Relaxed point defects in GaTiF7 (Imma)

Each is one defect in a periodic cell, named by the atoms that it adds and removes. Nearby atoms may have rearranged, and its site needn't be the most stable one. Unless it was free, the lattice is the bulk crystal's, which may come from another functional.

One interstitial Ag atom (AgF56Ga8Ti8, net moment 1 μB), relaxed in r2SCAN with the lattice free:
73
Lattice="7.1346 -0.0001 7.0017 -7.1118 -0.0001 6.9791 -0.0343 -10.5502 -20.9713" pbc="T T T"
F 0.088 -10.036 -15.772
F -3.712 -10.036 -15.718
F 3.755 -9.778 -15.582
F -2.263 -9.232 -13.651
F 2.206 -9.24 -13.505
F 4.929 -9.239 -13.402
F -0.011 -7.915 -12.928
Ga -1.801 -7.915 -12.382
Ga 1.755 -7.915 -12.244
F -3.575 -7.915 -11.705
F 3.521 -7.915 -11.56
F -1.418 -9.239 -11.086
F -1.418 -6.592 -11.086
F -5.766 -9.24 -10.958
F 1.305 -9.24 -10.983
F 1.305 -6.59 -10.983
F 5.774 -9.232 -10.837
F -0.244 -9.778 -8.906
F -0.244 -6.053 -8.906
Ag -1.801 -7.915 -8.754
F -3.357 -6.053 -8.603
Ti -3.56 -5.262 -6.959
Ti 3.51 -5.27 -7.012
F 2.165 -9.24 -6.551
F 2.165 -6.591 -6.551
F 4.871 -6.599 -6.649
F -4.906 -6.59 -6.526
F -2.183 -6.592 -6.423
F -0.027 -7.915 -5.804
Ga 1.767 -7.915 -5.254
F 3.54 -4.762 -5.301
F -3.544 -4.698 -5.278
F -0.007 -4.762 -5.206
Ga -1.8 -7.915 -5.127
F 1.368 -6.591 -3.957
F -1.338 -6.599 -3.858
Ti 0.023 -5.27 -3.495
F 1.339 -3.898 -3.105
F -1.351 -3.991 -3.04
F 0.111 -5.794 -1.791
Ga -1.789 -2.663 -1.764
Ga 1.772 -2.64 -1.758
F -3.69 -5.794 -1.737
F -0.006 -2.668 -1.147
F 2.214 -4.042 -0.563
F -2.227 -3.991 -0.488
F 4.899 -3.936 -0.475
F -2.224 -1.344 -0.487
F -4.917 -3.898 -0.423
F 2.206 -1.382 -0.412
F -0.034 -4.698 1.75
F 0.005 -0.518 1.784
Ti -0.018 -5.262 3.431
Ti 0.034 -0.01 3.496
F -1.343 -3.936 3.949
F 1.35 -1.382 3.886
F 1.342 -4.042 4.037
F -1.34 -1.289 3.95
F 5.78 -1.344 3.96
F -5.782 -1.238 4.025
F 3.562 -2.668 4.62
F -3.561 -2.612 4.609
Ga -1.778 -2.617 5.226
Ga 1.784 -2.64 5.232
F 0.005 -2.612 5.844
F 2.226 -1.238 6.427
F -2.216 -1.289 6.502
Ti -3.59 -0.01 6.957
Ti 3.586 -0.018 7.033
F -0.023 -0.582 8.74
F 3.602 -0.582 8.714
F -3.56 -0.518 8.669
Ti -0.007 -0.018 10.422
